Relaxed point defects in CdS2 (Pa-3)

Each is one defect in a periodic cell, named by the atoms that it adds and removes. Nearby atoms may have rearranged, and its site needn't be the most stable one. Unless it was free, the lattice is the bulk crystal's, which may come from another functional.

S in place of one Cd atom (Cd15S33, charge -3, atomic moments summing to 0.7 μB), loosely relaxed in r2SCAN+rVV10:
48
Lattice="6.3138 -6.3138 -6.3138 6.3138 6.3138 -6.3138 6.3138 -6.3138 6.3138" pbc="T T T"
Cd 12.704 -3.04 -9.44
Cd 9.718 0.082 -9.36
S 10.107 -2.616 -8.835
S 14.855 -5.343 -7.282
S 13.201 -2.44 -6.869
S 8.913 0.615 -6.921
Cd 9.463 -3.284 -6.376
S 10.145 -6.849 -5.777
S 12.035 -3.669 -5.685
S 10.024 -0.611 -5.675
S 5.875 2.525 -5.713
S 17.291 -6.745 -5.211
S 8.92 2.687 -3.865
S 13.376 -6.803 -3.839
S 15.19 -3.751 -3.766
S 8.916 -3.749 -3.806
S 6.936 -0.566 -3.795
S 7.081 -6.833 -3.622
Cd 6.294 -3.142 -3.365
Cd 9.573 -6.301 -3.196
Cd 12.675 -3.153 -3.088
Cd 3.105 0.01 -3.064
Cd 9.588 0.134 -3.111
S 5.643 0.66 -2.741
S 10.163 -8.837 -2.633
S 12.069 -5.712 -2.562
S 3.785 -2.541 -2.615
S 10.11 -2.521 -2.647
S 5.993 -5.617 -2.361
S 6.83 -2.557 -0.759
S 13.266 -8.822 -0.643
S 8.908 -5.828 -0.584
S 13.23 -2.462 -0.604
S 2.442 0.541 -0.558
Cd 9.702 -3.465 -0.164
Cd 3.112 -3.052 -0.081
Cd 6.302 0.073 -0.134
Cd 9.598 -9.569 -0.028
Cd 12.648 -6.338 -0.033
Cd 6.257 -6.258 0.142
S 12.122 -10.187 0.456
S 5.667 -3.667 0.544
S 9.192 -1.132 0.512
S 10.116 -6.993 0.626
S 6.911 -6.869 2.575
S 8.933 -3.79 2.562
Cd 6.408 -3.113 3.085
S 5.791 -5.664 3.837

S in place of one Cd atom (Cd35S73, charge +2), relaxed in r2SCAN+rVV10:
108
Lattice="0 -6.3138 -12.6276 -12.6276 0 6.3138 -6.3138 12.6276 0" pbc="T T T"
S -5.778 5.774 -10.21
S -3.732 -3.759 -10.098
S -5.718 -0.591 -10.082
Cd -6.304 -3.149 -9.479
Cd -9.467 0.001 -9.469
Cd -3.164 0.007 -9.468
Cd -6.331 3.134 -9.451
Cd -9.493 6.326 -9.443
S -6.898 -5.712 -8.864
S -8.875 -2.577 -8.857
S -2.541 -2.561 -8.894
S -6.915 0.59 -8.872
S -8.873 3.782 -8.884
S -6.898 6.921 -8.941
S -10.204 -5.769 -6.859
S -12.024 -2.61 -6.901
S -5.722 -2.567 -6.917
S -10.081 0.594 -6.914
S -3.741 0.597 -6.903
S -12.04 3.772 -6.907
S -5.713 3.774 -6.923
S -10.063 6.924 -6.903
Cd -9.449 -3.116 -6.293
Cd -3.165 -3.141 -6.321
Cd -12.624 0.042 -6.307
Cd -6.303 0.002 -6.315
Cd -15.767 3.134 -6.297
Cd -9.482 3.161 -6.314
Cd -3.155 3.157 -6.312
Cd -12.608 6.32 -6.31
Cd -6.31 6.307 -6.284
S -13.167 -3.877 -5.781
S -6.922 -3.769 -5.725
S -15.17 -0.586 -5.717
S -8.869 -0.573 -5.706
S -2.535 -0.591 -5.705
S -13.223 2.576 -5.698
S -6.915 2.568 -5.739
S -15.252 5.733 -5.713
S -8.858 5.72 -5.724
S -6.922 8.86 -5.738
S -10.07 -3.753 -3.762
S -12.035 -0.606 -3.775
S -5.729 -0.613 -3.757
S -3.73 2.535 -3.752
S -16.405 2.578 -3.756
S -10.07 2.56 -3.755
S -12.045 5.716 -3.765
S -10.062 8.868 -3.754
S -5.709 5.715 -3.731
Cd -3.191 -0.03 -3.171
Cd -6.315 3.148 -3.183
Cd -9.474 6.301 -3.167
Cd -6.335 9.442 -3.186
Cd -12.627 9.468 -3.155
Cd -12.603 -3.134 -3.122
Cd -9.467 0.011 -3.144
Cd -12.624 3.165 -3.128
Cd -15.759 6.339 -3.142
S -8.878 -2.556 -2.557
S -13.229 0.598 -2.582
S -2.531 3.734 -2.556
S -15.208 3.777 -2.559
S -8.869 3.752 -2.556
S -13.216 6.923 -2.555
S -8.87 10.066 -2.55
S -6.894 0.597 -2.545
S -6.905 6.916 -2.536
S -12.017 -2.546 -0.57
S -10.082 0.593 -0.585
S -3.683 0.58 -0.6
S -12.024 3.744 -0.57
S -5.715 3.737 -0.614
S -16.403 6.904 -0.605
S -10.071 6.884 -0.605
S -3.769 6.9 -0.595
S -12.016 10.083 -0.586
S -5.771 10.187 -0.536
Cd -12.629 0.006 -0.029
Cd -6.334 -0.008 0.001
S -0.004 0.001 -0.011
Cd -9.457 3.152 0.003
Cd -3.171 3.181 -0.014
Cd -12.638 6.312 0.001
Cd -6.315 6.272 -0.004
Cd -9.488 9.426 -0.021
Cd -15.773 9.454 0.009
S -8.723 12.089 0.541
S -8.878 -0.611 0.596
S -13.225 2.538 0.614
S -6.897 2.541 0.596
S -15.198 5.716 0.593
S -8.858 5.719 0.604
S -13.215 8.881 0.607
S -6.915 8.923 0.588
S -10.062 8.893 2.545
S -12.041 -0.608 2.638
S -10.065 2.533 2.572
S -12.021 5.731 2.559
S -16.396 8.875 2.582
S -12.035 12.027 2.551
Cd -9.441 -0.009 3.138
Cd -12.604 3.192 3.137
Cd -15.775 6.306 3.157
Cd -12.633 9.464 3.168
S -13.221 6.907 3.77
S -15.205 10.073 3.786
S -13.16 0.538 3.906

Cd in place of one S atom (Cd37S71, charge +2), relaxed in r2SCAN+rVV10:
108
Lattice="0 -6.3138 -12.6276 -12.6276 0 6.3138 -6.3138 12.6276 0" pbc="T T T"
S -3.749 -3.792 -10.119
S -5.739 -0.632 -10.11
S -5.551 5.954 -10.049
Cd -6.278 -3.22 -9.549
Cd -3.205 0.031 -9.517
Cd -9.492 6.292 -9.462
Cd -6.32 3.078 -9.446
S -8.833 -2.521 -9.129
S -6.947 -5.74 -8.879
S -6.936 0.537 -8.886
S -8.849 3.767 -8.903
S -6.885 7.016 -8.85
S -2.78 -2.514 -8.813
S -5.725 -2.592 -6.968
S -10.074 0.616 -6.969
S -12.036 3.74 -6.953
S -11.921 -2.543 -6.903
S -3.761 0.578 -6.916
S -5.711 3.766 -6.946
S -10.06 6.906 -6.934
S -10.051 -5.581 -6.693
Cd -9.231 -2.96 -6.684
Cd -12.624 0.031 -6.354
Cd -15.761 3.124 -6.361
Cd -6.291 -0.014 -6.329
Cd -9.481 3.157 -6.325
Cd -12.604 6.276 -6.332
Cd -6.326 6.307 -6.286
Cd -3.217 -3.181 -6.205
Cd -3.189 3.108 -6.232
S -6.919 -3.786 -5.768
S -8.88 -0.564 -5.759
S -6.909 2.553 -5.763
S -15.16 -0.628 -5.736
S -2.562 -0.62 -5.724
S -13.231 2.569 -5.73
S -8.872 5.697 -5.743
S -6.948 8.854 -5.694
S -12.975 -3.746 -5.565
S -15.166 5.714 -5.629
Cd -10.619 -4.332 -4.333
S -5.751 -0.656 -3.779
S -12.072 -0.611 -3.787
S -10.026 2.461 -3.799
S -16.411 2.553 -3.791
S -12.005 5.67 -3.781
S -5.712 5.689 -3.753
S -3.756 2.52 -3.709
S -10.144 8.853 -3.717
Cd -6.526 -3.141 -3.182
Cd -9.488 -0.218 -3.151
Cd -3.187 -0.048 -3.154
Cd -12.508 3.094 -3.184
Cd -6.338 3.116 -3.191
Cd -9.458 6.297 -3.189
Cd -6.299 9.442 -3.161
Cd -12.963 -2.918 -2.944
S -9.195 -2.896 -2.873
Cd -15.573 5.953 -2.907
S -6.977 0.543 -2.611
S -13.256 0.586 -2.582
S -8.882 3.717 -2.61
S -13.182 6.879 -2.584
S -6.914 6.893 -2.57
S -8.886 10.045 -2.575
S -15.115 3.517 -2.497
S -2.549 3.728 -2.53
S -10.096 0.534 -0.669
S -12.081 10.04 -0.673
S -3.736 0.615 -0.589
S -12.047 3.738 -0.617
S -5.756 3.726 -0.642
S -16.381 6.853 -0.573
S -10.08 6.9 -0.641
S -3.765 6.871 -0.597
S -5.691 10.054 -0.599
S -12.05 -2.573 -0.55
Cd -15.764 9.434 -0.177
Cd -6.335 -0.029 -0.054
Cd -9.489 3.117 -0.08
Cd -9.493 9.454 -0.051
Cd -6.406 12.536 -0.093
Cd -12.638 0.004 0.007
Cd -3.218 3.178 -0.014
Cd -12.612 6.299 0.005
Cd -6.348 6.294 -0.018
S -8.901 -0.676 0.517
S -6.946 2.511 0.541
S -13.226 2.542 0.598
S -15.174 5.666 0.62
S -8.897 5.696 0.558
S -13.262 8.857 0.558
S -6.906 8.896 0.62
S -8.889 12.021 0.617
S -10.094 2.505 2.484
S -16.385 8.881 2.502
S -10.079 8.929 2.513
S -12.065 12.022 2.531
S -12.016 -0.6 2.592
S -12.036 5.702 2.562
Cd -9.458 -0.013 3.073
Cd -12.63 3.159 3.145
Cd -9.494 6.4 3.069
Cd -12.667 9.477 3.118
Cd -15.801 6.326 3.159
S -13.235 0.613 3.747
S -13.24 6.916 3.734
S -15.221 10.086 3.731

One Cd vacancy (Cd35S72, charge -2), relaxed in r2SCAN+rVV10:
107
Lattice="0 -6.3138 -12.6276 -12.6276 0 6.3138 -6.3138 12.6276 0" pbc="T T T"
S -5.781 5.74 -10.17
S -3.778 -3.751 -10.061
S -5.734 -0.594 -10.067
Cd -9.418 6.301 -9.566
Cd -6.326 -3.162 -9.469
Cd -3.164 -0.01 -9.477
Cd -6.309 3.241 -9.531
S -6.926 -5.716 -8.886
S -8.88 -2.555 -8.883
S -2.574 -2.561 -8.866
S -6.911 0.632 -8.879
S -8.885 3.738 -8.854
S -6.902 6.883 -8.851
S -10.178 -5.772 -6.88
S -5.72 -2.561 -6.906
S -12.066 -2.534 -6.896
S -10.073 0.584 -6.903
S -3.77 0.591 -6.909
S -12.039 3.744 -6.908
S -5.726 3.746 -6.916
S -10.075 6.894 -6.942
Cd -9.537 -3.272 -6.365
Cd -3.142 -3.175 -6.311
Cd -12.649 -0.005 -6.312
Cd -6.333 -0.007 -6.308
Cd -9.475 3.149 -6.316
Cd -15.885 3.22 -6.33
Cd -3.163 3.152 -6.316
Cd -12.638 6.324 -6.326
Cd -6.323 6.324 -6.324
S -13.199 -3.861 -5.773
S -6.929 -3.745 -5.711
S -15.202 -0.609 -5.719
S -8.888 -0.65 -5.731
S -2.573 -0.602 -5.71
S -13.268 2.557 -5.731
S -6.917 2.558 -5.705
S -15.166 5.735 -5.744
S -8.893 5.713 -5.713
S -6.896 8.889 -5.683
S -10.081 -3.767 -3.77
S -16.375 2.536 -3.759
S -10.072 2.552 -3.757
S -3.763 2.567 -3.762
S -12.045 5.718 -3.753
S -5.733 5.715 -3.768
S -10.074 8.881 -3.757
S -12.029 -0.611 -3.749
S -5.68 -0.587 -3.745
Cd -12.684 -3.217 -3.281
Cd -9.468 -0.02 -3.174
Cd -12.648 3.156 -3.181
Cd -15.915 6.26 -3.215
Cd -12.636 9.464 -3.158
Cd -3.054 0.043 -3.103
Cd -6.309 3.155 -3.139
Cd -9.49 6.331 -3.146
Cd -6.272 9.528 -3.06
S -8.885 -2.573 -2.568
S -13.222 0.592 -2.557
S -6.913 0.593 -2.566
S -15.197 3.745 -2.559
S -8.882 3.761 -2.563
S -2.581 3.773 -2.563
S -13.279 6.896 -2.574
S -6.926 6.92 -2.577
S -8.877 10.073 -2.554
S -12.055 -2.58 -0.647
S -10.062 0.598 -0.61
S -3.79 0.577 -0.572
S -12.038 3.751 -0.615
S -5.686 3.754 -0.591
S -16.385 6.91 -0.613
S -3.752 6.921 -0.6
S -10.066 6.961 -0.587
S -12.028 10.054 -0.61
S -5.752 10.168 -0.554
Cd -12.632 -0.02 0
Cd -6.318 -0.016 0.007
Cd -3.068 3.095 0.008
Cd -9.48 3.162 -0.004
Cd -12.625 6.318 -0.014
Cd -6.306 6.319 -0.015
Cd -15.814 9.486 -0.013
Cd -9.416 9.584 0.045
S -8.882 -0.583 0.621
S -13.228 2.561 0.596
S -6.916 2.568 0.586
S -15.188 5.718 0.587
S -8.88 5.727 0.584
S -6.886 8.846 0.573
S -13.237 8.871 0.586
S -8.776 12.088 0.563
S -12.05 -0.569 2.53
S -10.068 2.57 2.533
S -16.374 8.871 2.543
S -12.043 5.68 2.555
S -10.074 8.863 2.563
S -12.026 12.028 2.565
Cd -12.628 9.472 3.146
Cd -9.533 0.009 3.249
Cd -12.645 3.066 3.209
Cd -15.794 6.318 3.158
Cd -9.479 6.312 3.153
S -13.222 6.905 3.742
S -15.173 10.062 3.738
S -13.177 0.571 3.847
